Relaxed surfaces of Mg3Ag2 (I4/mmm)

Miller indices refer to the conventional cell with roughly a = 3.4 Å, c = 17.0 Å. A slab's termination, or an adsorbate's site, needn't be the most stable one. Unless it was free, the lattice is the bulk crystal's, which may come from another functional.

A (001) slab (4 Ag and 6 Mg atoms), relaxed in r2SCAN:
10
Lattice="3.3581 0 0 0 3.3581 0 0 0 29.0951" pbc="T T F"
Mg 0 0 7.178
Ag 1.679 1.679 8.667
Mg 0 0 10.336
Ag 1.679 1.679 11.973
Mg 0 0 13.529
Mg 1.679 1.679 15.566
Ag 0 0 17.122
Mg 1.679 1.679 18.76
Ag 0 0 20.428
Mg 1.679 1.679 21.917

A (001) slab with H added as an adsorbate (16 Ag, 1 H and 24 Mg atoms), relaxed in r2SCAN with the first 20 atoms held:
41
Lattice="6.7163 0 0 0 6.7163 0 0 0 29.0951" pbc="T T F"
Mg 0 0 5.928
Mg 3.358 0 5.928
Mg 0 3.358 5.928
Mg 3.358 3.358 5.928
Ag 1.679 1.679 7.417
Ag 5.037 1.679 7.417
Ag 1.679 5.037 7.417
Ag 5.037 5.037 7.417
Mg 0 0 9.086
Mg 3.358 0 9.086
Mg 0 3.358 9.086
Mg 3.358 3.358 9.086
Ag 1.679 1.679 10.723
Ag 5.037 1.679 10.723
Ag 1.679 5.037 10.723
Ag 5.037 5.037 10.723
Mg 0 0 12.279
Mg 3.358 0 12.279
Mg 0 3.358 12.279
Mg 3.358 3.358 12.279
Mg 1.649 1.68 14.303
Mg 5.067 1.68 14.303
Mg 1.699 5.038 14.31
Mg 5.017 5.038 14.31
Ag 3.358 0.069 15.84
Ag 3.358 3.291 15.84
Ag 0 3.402 15.886
Ag 0 6.674 15.886
Mg 1.663 1.68 17.51
Mg 5.053 1.68 17.51
Mg 1.799 5.038 17.453
Mg 4.918 5.038 17.453
Ag 0 3.475 18.989
Ag 0 6.601 18.99
Ag 3.358 0.157 19.26
Ag 3.358 3.205 19.258
Mg 1.73 5.038 20.546
Mg 4.986 5.038 20.546
Mg 1.483 1.683 20.726
Mg 5.233 1.683 20.726
H 0 1.684 21.927

A (001) slab with H added as an adsorbate (16 Ag, 1 H and 24 Mg atoms), relaxed in r2SCAN with the first 20 atoms held:
41
Lattice="6.7163 0 0 0 6.7163 0 0 0 29.0951" pbc="T T F"
Mg 0 0 5.928
Mg 3.358 0 5.928
Mg 0 3.358 5.928
Mg 3.358 3.358 5.928
Ag 1.679 1.679 7.417
Ag 5.037 1.679 7.417
Ag 1.679 5.037 7.417
Ag 5.037 5.037 7.417
Mg 0 0 9.086
Mg 3.358 0 9.086
Mg 0 3.358 9.086
Mg 3.358 3.358 9.086
Ag 1.679 1.679 10.723
Ag 5.037 1.679 10.723
Ag 1.679 5.037 10.723
Ag 5.037 5.037 10.723
Mg 0 0 12.279
Mg 3.358 0 12.279
Mg 0 3.358 12.279
Mg 3.358 3.358 12.279
Mg 1.658 1.658 14.302
Mg 5.056 1.702 14.306
Mg 5.016 5.016 14.308
Mg 1.702 5.056 14.306
Ag 3.3 3.3 15.845
Ag 6.683 6.683 15.833
Ag 3.396 0.049 15.886
Ag 0.049 3.396 15.886
Mg 4.949 4.949 17.441
Mg 1.644 1.644 17.518
Mg 5.059 1.753 17.484
Mg 1.753 5.059 17.484
Ag 6.586 6.586 18.879
Ag 3.451 0.077 19.175
Ag 3.275 3.275 19.195
Ag 0.077 3.451 19.175
Mg 5.229 1.64 20.643
Mg 4.943 4.943 20.584
Mg 1.64 5.229 20.643
Mg 1.653 1.653 20.69
H 0.485 0.485 21.616

A (001) slab with Cl added as an adsorbate (16 Ag, 1 Cl and 24 Mg atoms), relaxed in r2SCAN with the first 20 atoms held:
41
Lattice="6.7163 0 0 0 6.7163 0 0 0 29.0951" pbc="T T F"
Mg 0 0 5.928
Mg 3.358 0 5.928
Mg 0 3.358 5.928
Mg 3.358 3.358 5.928
Ag 1.679 1.679 7.417
Ag 5.037 1.679 7.417
Ag 1.679 5.037 7.417
Ag 5.037 5.037 7.417
Mg 0 0 9.086
Mg 3.358 0 9.086
Mg 0 3.358 9.086
Mg 3.358 3.358 9.086
Ag 1.679 1.679 10.723
Ag 5.037 1.679 10.723
Ag 1.679 5.037 10.723
Ag 5.037 5.037 10.723
Mg 0 0 12.279
Mg 3.358 0 12.279
Mg 0 3.358 12.279
Mg 3.358 3.358 12.279
Mg 1.654 1.679 14.303
Mg 5.062 1.679 14.303
Mg 1.69 5.037 14.308
Mg 5.026 5.037 14.308
Ag 3.358 0.049 15.847
Ag 3.358 3.309 15.847
Ag 0 3.387 15.89
Ag 0 6.688 15.89
Mg 1.67 1.679 17.495
Mg 5.046 1.679 17.495
Mg 1.76 5.037 17.455
Mg 4.956 5.037 17.455
Ag 0 3.408 19.029
Ag 0 6.666 19.029
Ag 3.358 0.118 19.2
Ag 3.358 3.241 19.2
Mg 1.72 5.037 20.531
Mg 4.996 5.037 20.531
Mg 1.581 1.679 20.725
Mg 5.135 1.679 20.725
Cl 0 1.679 22.597

A (001) slab with Cl added as an adsorbate (16 Ag, 1 Cl and 24 Mg atoms), relaxed in r2SCAN with the first 20 atoms held:
41
Lattice="6.7163 0 0 0 6.7163 0 0 0 29.0951" pbc="T T F"
Mg 0 0 5.928
Mg 3.358 0 5.928
Mg 0 3.358 5.928
Mg 3.358 3.358 5.928
Ag 1.679 1.679 7.417
Ag 5.037 1.679 7.417
Ag 1.679 5.037 7.417
Ag 5.037 5.037 7.417
Mg 0 0 9.086
Mg 3.358 0 9.086
Mg 0 3.358 9.086
Mg 3.358 3.358 9.086
Ag 1.679 1.679 10.723
Ag 5.037 1.679 10.723
Ag 1.679 5.037 10.723
Ag 5.037 5.037 10.723
Mg 0 0 12.279
Mg 3.358 0 12.279
Mg 0 3.358 12.279
Mg 3.358 3.358 12.279
Mg 1.665 1.665 14.308
Mg 5.046 1.688 14.307
Mg 1.688 5.046 14.307
Mg 5.021 5.021 14.304
Ag 3.335 3.335 15.848
Ag 6.677 6.677 15.843
Ag 3.381 0.014 15.892
Ag 0.014 3.381 15.892
Mg 1.615 1.615 17.453
Mg 5.082 1.673 17.483
Mg 5.018 5.018 17.5
Mg 1.673 5.082 17.483
Ag 3.285 3.285 18.903
Ag 3.392 0.03 19.168
Ag 0.03 3.392 19.168
Ag 6.652 6.652 19.203
Mg 1.615 1.615 20.57
Mg 4.986 1.778 20.647
Mg 1.778 4.986 20.647
Mg 5.012 5.012 20.676
Cl 3.769 3.769 22.374

A (105) slab (12 Ag and 18 Mg atoms), relaxed in r2SCAN:
30
Lattice="3.3581 0 0 -1.6791 11.8408 0 0 0 26.4783" pbc="T T F"
Mg -0.001 2.058 7.012
Mg 1.679 9.374 7.27
Mg 1.678 4.77 7.36
Ag 0 11.694 7.436
Ag -0.001 7.069 7.494
Ag 0 9.371 9.647
Mg 1.678 11.655 9.618
Mg 1.679 2.423 9.683
Ag -0.001 4.705 9.73
Mg 1.679 7.02 9.719
Mg 1.679 9.298 11.925
Ag -0.001 2.334 11.998
Ag 0 7.012 12.022
Mg 1.678 4.661 12.077
Mg 1.679 0.071 12.192
Mg 1.679 6.944 14.287
Mg 1.68 2.354 14.402
Ag 0 0.003 14.457
Ag 0.001 4.681 14.481
Mg 0 9.558 14.553
Ag 0.001 2.31 16.749
Mg 1.679 4.592 16.796
Ag 1.679 9.485 16.831
Mg 0 11.836 16.759
Mg 0.001 7.201 16.861
Ag 1.68 7.161 19.043
Ag 1.68 11.786 18.984
Mg 1.68 2.245 19.119
Mg 0 9.482 19.208
Mg 0.001 4.957 19.467

A (110) slab (12 Ag and 18 Mg atoms), relaxed in r2SCAN:
30
Lattice="4.7491 0 0 -2.3746 8.3501 0 0 0 26.2728" pbc="T T F"
Mg 0 3.182 7.132
Mg 2.375 5.169 7.132
Mg 0 0 7.177
Ag 2.375 1.614 7.3
Ag 0 6.736 7.3
Mg 2.375 0 9.611
Ag 0 1.647 9.562
Mg 2.375 3.196 9.564
Mg 0 5.154 9.564
Ag 2.375 6.703 9.562
Mg 0 0 11.937
Mg 0 3.179 11.94
Mg 2.375 5.171 11.94
Ag 2.375 1.644 11.963
Ag 0 6.706 11.963
Mg 2.375 0 14.336
Ag 0 1.644 14.31
Mg 2.375 3.179 14.333
Mg 0 5.171 14.333
Ag 2.375 6.706 14.31
Mg 0 0 16.661
Ag 2.375 1.647 16.711
Mg 0 3.196 16.709
Mg 2.375 5.154 16.709
Ag 0 6.703 16.711
Ag 0 1.614 18.972
Ag 2.375 6.736 18.972
Mg 2.375 0 19.096
Mg 2.375 3.182 19.141
Mg 0 5.169 19.141

A (107) slab (12 Ag and 18 Mg atoms), relaxed in r2SCAN:
30
Lattice="3.3581 0 0 -1.6791 14.4176 0 0 0 25.4072" pbc="T T F"
Mg 0.002 7.92 7.329
Ag 1.681 10.09 7.784
Mg 0.001 12.383 7.801
Mg 1.679 2.438 8.137
Ag 0.001 0.217 8.325
Mg 0.001 5.05 8.977
Ag 1.681 7.283 9.494
Mg 0.001 9.6 10.001
Ag 1.681 11.989 10.134
Mg 0 14.255 10.473
Mg 0 2.424 10.822
Ag 1.679 4.676 11.301
Mg 0 6.94 11.8
Ag 1.681 9.236 12.348
Mg 0 11.52 12.373
Mg 1.679 14.029 13.034
Ag 1.677 1.895 13.06
Mg 0 4.192 13.608
Ag 1.679 6.455 14.106
Mg 0 8.707 14.585
Mg 1.679 11.294 14.934
Ag -0.002 13.56 15.273
Mg -0.001 1.531 15.406
Ag 1.677 3.848 15.914
Mg -0.001 6.082 16.43
Ag -0.001 10.915 17.082
Mg 1.679 8.693 17.27
Ag 1.677 1.041 17.623
Mg 1.678 13.167 17.606
Mg -0.002 3.211 18.078
